Relaxed structures from a DFT study of Ga on C's site in SiC (P63mc); 4H polytype, hexagonal (h) C site

They can include metastable forms, forms that only their symmetry keeps from distorting, and reference structures, such as a clean host or a free molecule. Many lattices were held, and may come from another functional.

A supercell with the defect (35 C, 1 Ga and 36 Si atoms, charge +2, net moment 3 μB), relaxed in r2SCAN:
72
Lattice="9.228 0 0 4.614 7.9917 0 0 0 10.0714" pbc="T T T"
Si 4.615 2.659 0.007
Si 6.157 5.329 0.007
Si 9.229 5.331 -0.001
Si 12.302 5.329 0.007
Si 7.695 7.988 -0.001
Si 10.763 7.988 -0.001
C 1.574 2.683 1.83
C 7.657 2.683 1.83
C 4.615 7.951 1.83
C 4.615 2.665 1.887
C 3.079 5.326 1.887
C 6.151 5.326 1.887
C 9.229 5.326 1.892
C 7.691 7.991 1.892
C 10.768 7.991 1.892
Si 9.229 1.775 2.131
Si 3.086 1.773 2.498
Si 6.145 1.773 2.498
Si 4.615 4.439 2.51
Si 7.688 4.447 2.498
Si 10.77 4.447 2.498
Si 6.159 7.096 2.498
Si 9.229 7.103 2.518
Si 12.299 7.096 2.498
C 3.112 1.767 4.401
C 6.119 1.767 4.4
Ga 9.229 1.775 4.376
C 4.615 4.439 4.41
C 7.68 4.473 4.401
C 10.778 4.473 4.4
C 6.177 7.076 4.4
C 9.229 7.103 4.41
C 12.281 7.076 4.401
Si 4.616 2.671 5.043
Si 3.084 5.323 5.043
Si 6.146 5.323 5.043
Si 9.229 5.34 5.046
Si 7.703 7.984 5.046
Si 10.756 7.984 5.046
Si 1.809 2.818 5.163
Si 7.422 2.819 5.163
Si 4.615 7.68 5.163
C 4.615 2.663 6.924
C 3.077 5.327 6.924
C 6.153 5.327 6.924
C 9.229 5.33 6.92
C 7.694 7.989 6.92
C 10.764 7.989 6.92
C 1.561 2.675 6.979
C 7.669 2.675 6.979
C 4.615 7.965 6.979
Si 1.558 0.876 7.56
Si 4.615 0.885 7.562
Si 7.672 0.876 7.56
Si 3.108 3.568 7.589
Si 6.123 3.568 7.589
Si 9.229 3.573 7.56
Si 4.615 6.18 7.589
Si 7.693 6.216 7.562
Si 10.765 6.216 7.562
C 1.543 0.884 9.439
C 7.687 0.885 9.439
C 9.229 3.556 9.439
C 4.615 0.888 9.45
C 3.097 3.562 9.452
C 6.133 3.562 9.452
C 4.615 6.192 9.452
C 7.69 6.214 9.45
C 10.768 6.214 9.45
Si 1.56 2.674 10.011
Si 7.671 2.675 10.011
Si 4.615 7.967 10.011

A supercell with the defect (127 C, 1 Ga and 128 Si atoms, charge +2, net moment 3 μB), relaxed in r2SCAN:
256
Lattice="12.304 0 0 6.152 10.6556 0 0 0 20.1428" pbc="T T T"
C 1.573 2.684 1.824
C 10.73 2.685 1.825
C 6.152 10.614 1.825
C 3.074 0 1.887
C 6.152 0 1.884
C 9.229 0 1.887
C 4.617 2.667 1.876
C 7.686 2.668 1.876
C 3.081 5.329 1.876
C 6.152 5.327 1.879
C 9.222 5.329 1.877
C 12.303 5.326 1.887
C 4.615 7.986 1.876
C 7.688 7.986 1.877
C 10.765 7.991 1.884
C 13.842 7.991 1.884
Si 12.305 1.776 2.138
Si 3.092 1.777 2.494
Si 6.152 1.776 2.503
Si 9.213 1.777 2.493
Si 4.618 4.442 2.507
Si 7.687 4.443 2.507
Si 10.758 4.454 2.496
Si 13.851 4.453 2.494
Si 6.153 7.1 2.507
Si 9.229 7.104 2.506
Si 12.304 7.108 2.513
Si 15.38 7.104 2.503
Si 7.698 9.754 2.496
Si 10.77 9.766 2.513
Si 13.839 9.766 2.513
Si 16.912 9.754 2.494
C 3.132 1.773 4.402
C 6.154 1.77 4.403
C 9.176 1.774 4.402
Ga 12.304 1.776 4.392
C 4.621 4.445 4.409
C 7.688 4.445 4.409
C 10.742 4.487 4.404
C 13.868 4.49 4.402
C 6.155 7.101 4.409
C 9.234 7.108 4.405
C 12.305 7.107 4.41
C 15.376 7.109 4.403
C 7.719 9.724 4.404
C 16.891 9.724 4.402
C 10.769 9.768 4.41
C 13.842 9.768 4.409
Si 4.659 2.677 5.046
Si 7.647 2.678 5.046
Si 6.154 5.329 5.042
Si 12.303 5.345 5.047
Si 3.108 5.361 5.045
Si 9.201 5.363 5.043
Si 4.604 7.948 5.045
Si 7.706 7.95 5.043
Si 10.769 7.994 5.039
Si 13.838 7.994 5.039
Si 9.242 10.646 5.047
Si 15.366 10.647 5.047
Si 12.304 10.651 5.039
Si 1.819 2.826 5.162
Si 10.482 2.829 5.164
Si 6.153 10.326 5.164
C 3.078 -0.001 6.924
C 6.152 0.001 6.922
C 9.227 -0.001 6.924
C 4.619 2.667 6.93
C 7.686 2.667 6.93
C 3.081 5.331 6.929
C 6.153 5.328 6.928
C 9.224 5.331 6.928
C 12.304 5.33 6.924
C 4.614 7.986 6.929
C 7.691 7.987 6.928
C 10.766 7.992 6.922
C 13.843 7.992 6.922
C 1.564 2.679 6.984
C 10.742 2.679 6.983
C 6.153 10.628 6.983
Si 1.555 0.878 7.579
Si 4.619 0.887 7.565
Si 7.684 0.887 7.565
Si 10.749 0.878 7.578
Si 3.11 3.572 7.608
Si 6.151 3.555 7.573
Si 9.192 3.573 7.607
Si 12.304 3.571 7.579
Si 4.617 6.213 7.573
Si 7.687 6.214 7.572
Si 10.764 6.221 7.565
Si 13.843 6.221 7.565
Si 6.152 8.838 7.606
Si 9.231 8.875 7.565
Si 12.303 8.879 7.561
Si 15.376 8.875 7.565
C 12.302 8.878 9.448
C 1.537 0.886 9.456
C 4.612 0.887 9.451
C 7.688 0.887 9.451
C 10.763 0.886 9.456
C 3.084 3.556 9.475
C 6.15 3.551 9.457
C 9.218 3.556 9.475
C 12.302 3.551 9.456
C 4.613 6.214 9.457
C 7.688 6.214 9.456
C 10.764 6.214 9.451
C 13.841 6.214 9.451
C 6.151 8.868 9.475
C 9.226 8.878 9.451
C 15.379 8.878 9.451
Si 1.539 2.664 10.086
Si 4.619 2.661 10.09
Si 7.683 2.661 10.09
Si 10.764 2.664 10.086
Si 6.151 5.327 10.086
Si 9.227 5.334 10.09
Si 12.303 5.331 10.082
Si 15.38 5.334 10.09
Si 7.695 7.987 10.09
Si 10.767 7.992 10.079
Si 13.84 7.992 10.078
Si 16.912 7.987 10.09
Si 6.151 10.653 10.086
Si 9.231 10.653 10.082
Si 12.303 10.653 10.078
Si 15.376 10.653 10.082
C 0 0 11.963
C 3.077 0 11.961
C 6.152 -0.001 11.959
C 9.227 0 11.961
C 1.538 2.664 11.963
C 4.616 2.663 11.966
C 7.688 2.663 11.966
C 10.766 2.664 11.963
C 6.152 5.328 11.964
C 9.228 5.33 11.966
C 12.304 5.329 11.961
C 15.38 5.33 11.967
C 7.692 7.991 11.966
C 10.767 7.992 11.959
C 13.842 7.992 11.959
C 16.916 7.991 11.966
Si 3.078 1.776 12.593
Si 6.153 1.774 12.596
Si 9.228 1.776 12.593
Si 12.305 1.777 12.593
Si 4.615 4.441 12.595
Si 7.691 4.441 12.595
Si 10.767 4.442 12.593
Si 13.843 4.442 12.593
Si 6.153 7.104 12.595
Si 9.232 7.106 12.596
Si 12.305 7.106 12.592
Si 15.378 7.106 12.596
Si 7.692 9.768 12.593
Si 10.768 9.768 12.592
Si 13.842 9.768 12.592
Si 16.918 9.768 12.593
C 3.079 1.777 14.482
C 6.154 1.775 14.483
C 9.23 1.777 14.482
C 12.306 1.778 14.481
C 4.616 4.442 14.483
C 7.692 4.442 14.483
C 10.769 4.443 14.482
C 13.844 4.443 14.482
C 6.154 7.106 14.483
C 9.232 7.107 14.483
C 12.306 7.107 14.482
C 15.38 7.107 14.483
C 7.693 9.77 14.482
C 10.769 9.769 14.482
C 13.843 9.769 14.482
C 16.919 9.77 14.482
Si 0.001 0 15.098
Si 3.079 0 15.1
Si 6.153 0 15.104
Si 9.227 0 15.1
Si 1.54 2.665 15.098
Si 4.617 2.664 15.1
Si 7.69 2.664 15.1
Si 10.767 2.665 15.098
Si 3.077 5.331 15.1
Si 6.153 5.329 15.103
Si 9.23 5.331 15.1
Si 12.305 5.331 15.1
Si 4.614 7.992 15.1
Si 7.693 7.992 15.1
Si 10.768 7.993 15.104
Si 13.842 7.993 15.104
C 6.152 -0.001 16.993
C 1.54 2.665 16.986
C 4.617 2.662 16.986
C 7.688 2.662 16.987
C 10.765 2.665 16.986
C 6.152 5.328 16.989
C 9.229 5.332 16.987
C 12.304 5.332 16.988
C 15.38 5.332 16.986
C 7.693 7.991 16.987
C 10.767 7.993 16.993
C 13.842 7.993 16.993
C 16.916 7.991 16.987
C 6.153 10.654 16.986
C 9.231 10.654 16.988
C 15.378 10.654 16.988
Si 1.542 0.885 17.599
Si 4.615 0.887 17.615
Si 7.688 0.887 17.615
Si 10.762 0.885 17.6
Si 3.083 3.556 17.599
Si 6.152 3.552 17.612
Si 9.22 3.556 17.599
Si 12.304 3.556 17.599
Si 4.614 6.215 17.612
Si 7.689 6.215 17.612
Si 10.765 6.217 17.615
Si 13.842 6.217 17.615
Si 6.152 8.871 17.599
Si 9.229 8.878 17.615
Si 12.304 8.879 17.619
Si 15.379 8.879 17.615
C 1.539 0.885 19.498
C 4.612 0.887 19.514
C 7.688 0.887 19.514
C 10.761 0.885 19.499
C 3.09 3.56 19.491
C 6.15 3.552 19.509
C 9.21 3.56 19.492
C 12.302 3.554 19.498
C 4.613 6.213 19.509
C 7.687 6.213 19.509
C 10.764 6.214 19.514
C 13.84 6.214 19.514
C 6.151 8.859 19.492
C 9.226 8.877 19.514
C 12.302 8.878 19.517
C 15.378 8.878 19.514
Si 1.559 2.676 20.065
Si 4.619 2.664 20.124
Si 7.683 2.665 20.124
Si 10.743 2.676 20.065
Si 3.079 5.331 20.124
Si 6.151 5.327 20.128
Si 9.223 5.332 20.125
Si 12.303 5.331 20.127
Si 4.611 7.985 20.124
Si 7.691 7.985 20.125
Si 10.766 7.991 20.133
Si 13.84 7.992 20.133
Si 6.152 10.629 20.065
Si 9.23 10.653 20.127
Si 12.303 10.654 20.133
Si 15.376 10.653 20.127

A supercell with the defect (35 C, 1 Ga and 36 Si atoms, charge +2, net moment 3 μB), relaxed in HSE06 with r2SCAN's correction to the forces for the k-mesh:
72
Lattice="9.2062 0 0 4.6031 7.9728 0 0 0 10.0483" pbc="T T T"
Si 4.601 2.652 0.003
Si 6.138 5.315 0.003
Si 12.269 5.315 0.003
C 1.571 2.678 1.82
C 7.637 2.678 1.82
C 4.604 7.931 1.82
C 3.069 0 1.883
C 6.138 0 1.883
C 4.604 2.659 1.879
C 3.071 5.314 1.879
C 6.136 5.314 1.879
C 9.207 5.314 1.883
Si 9.21 1.773 2.101
Si 3.08 1.772 2.488
Si 6.133 1.772 2.488
Si 4.606 4.431 2.499
Si 7.672 4.439 2.488
Si 10.746 4.439 2.488
Si 6.146 7.083 2.488
Si 9.209 7.089 2.508
Si 12.272 7.083 2.488
C 3.109 1.769 4.385
C 6.111 1.77 4.385
Ga 9.214 1.779 4.355
C 4.61 4.436 4.395
C 7.669 4.469 4.386
C 10.757 4.469 4.385
C 6.168 7.068 4.384
C 9.213 7.093 4.395
C 12.258 7.069 4.385
Si 4.607 2.668 5.025
Si 3.078 5.315 5.025
Si 6.134 5.315 5.025
Si 9.21 5.332 5.03
Si 7.687 7.97 5.03
Si 10.733 7.97 5.03
Si 1.816 2.822 5.153
Si 7.398 2.822 5.153
Si 4.606 7.656 5.152
C 4.604 2.657 6.902
C 3.07 5.316 6.902
C 6.139 5.315 6.902
C 9.208 5.319 6.9
C 7.676 7.971 6.9
C 10.738 7.971 6.9
C 1.558 2.671 6.962
C 7.651 2.671 6.962
C 4.604 7.948 6.961
Si 1.552 0.873 7.539
Si 4.601 0.882 7.54
Si 7.651 0.873 7.539
Si 9.205 3.563 7.539
Si 7.672 6.2 7.54
Si 10.737 6.2 7.54
Si 3.099 3.559 7.568
Si 6.104 3.56 7.569
Si 4.601 6.163 7.568
C 1.533 0.878 9.414
C 4.597 0.882 9.424
C 7.662 0.879 9.414
C 9.2 3.543 9.414
C 3.085 3.551 9.426
C 6.11 3.551 9.426
C 4.597 6.171 9.426
C 7.665 6.195 9.424
C 10.736 6.195 9.424
Si 1.554 2.668 9.981
Si 7.647 2.669 9.981
Si 9.204 5.318 10.043
Si 4.6 7.945 9.981
Si 7.673 7.969 10.043
Si 10.734 7.969 10.043

A supercell with the defect (35 C, 1 Ga and 36 Si atoms, charge +2, net moment 3 μB), relaxed in PBEsol with r2SCAN's correction to the forces for the k-mesh:
72
Lattice="9.2371 0 0 4.6185 7.9995 0 0 0 10.0796" pbc="T T T"
Si 4.615 2.66 0.003
Si 6.159 5.333 0.003
Si 12.309 5.333 0.003
C 1.577 2.687 1.827
C 7.66 2.688 1.826
C 4.619 7.955 1.826
C 3.08 0 1.889
C 6.159 0 1.888
C 4.619 2.668 1.884
C 3.081 5.331 1.884
C 6.157 5.332 1.884
C 9.238 5.333 1.888
Si 9.239 1.779 2.119
Si 3.09 1.778 2.496
Si 6.153 1.778 2.496
Si 4.621 4.446 2.506
Si 7.698 4.454 2.496
Si 10.782 4.454 2.496
Si 6.167 7.107 2.496
Si 9.24 7.113 2.516
Si 12.313 7.106 2.496
C 3.122 1.774 4.398
C 6.131 1.775 4.396
Ga 9.246 1.785 4.372
C 4.625 4.451 4.407
C 7.696 4.487 4.397
C 10.793 4.487 4.397
C 6.191 7.092 4.396
C 9.244 7.118 4.408
C 12.298 7.093 4.398
Si 4.623 2.679 5.041
Si 3.09 5.333 5.041
Si 6.154 5.333 5.041
Si 9.241 5.351 5.045
Si 7.713 7.997 5.045
Si 10.769 7.998 5.044
Si 1.818 2.829 5.167
Si 7.43 2.83 5.165
Si 4.623 7.69 5.166
C 4.619 2.665 6.923
C 3.079 5.334 6.923
C 6.16 5.333 6.923
C 9.239 5.337 6.922
C 7.702 7.997 6.922
C 10.775 7.998 6.921
C 1.561 2.678 6.986
C 7.678 2.679 6.986
C 4.62 7.975 6.986
Si 1.557 0.875 7.563
Si 4.617 0.884 7.563
Si 7.678 0.876 7.563
Si 3.109 3.571 7.59
Si 6.126 3.571 7.59
Si 9.236 3.575 7.563
Si 4.617 6.183 7.59
Si 7.699 6.221 7.563
Si 10.773 6.221 7.563
C 1.538 0.881 9.445
C 7.687 0.881 9.445
C 9.231 3.555 9.445
C 4.612 0.885 9.453
C 3.094 3.563 9.456
C 6.13 3.562 9.456
C 4.612 6.191 9.455
C 7.69 6.216 9.453
C 10.771 6.216 9.453
Si 1.557 2.676 10.014
Si 7.674 2.676 10.013
Si 4.615 7.973 10.013
Si 9.234 5.336 10.075
Si 7.698 7.995 10.075
Si 10.769 7.995 10.075
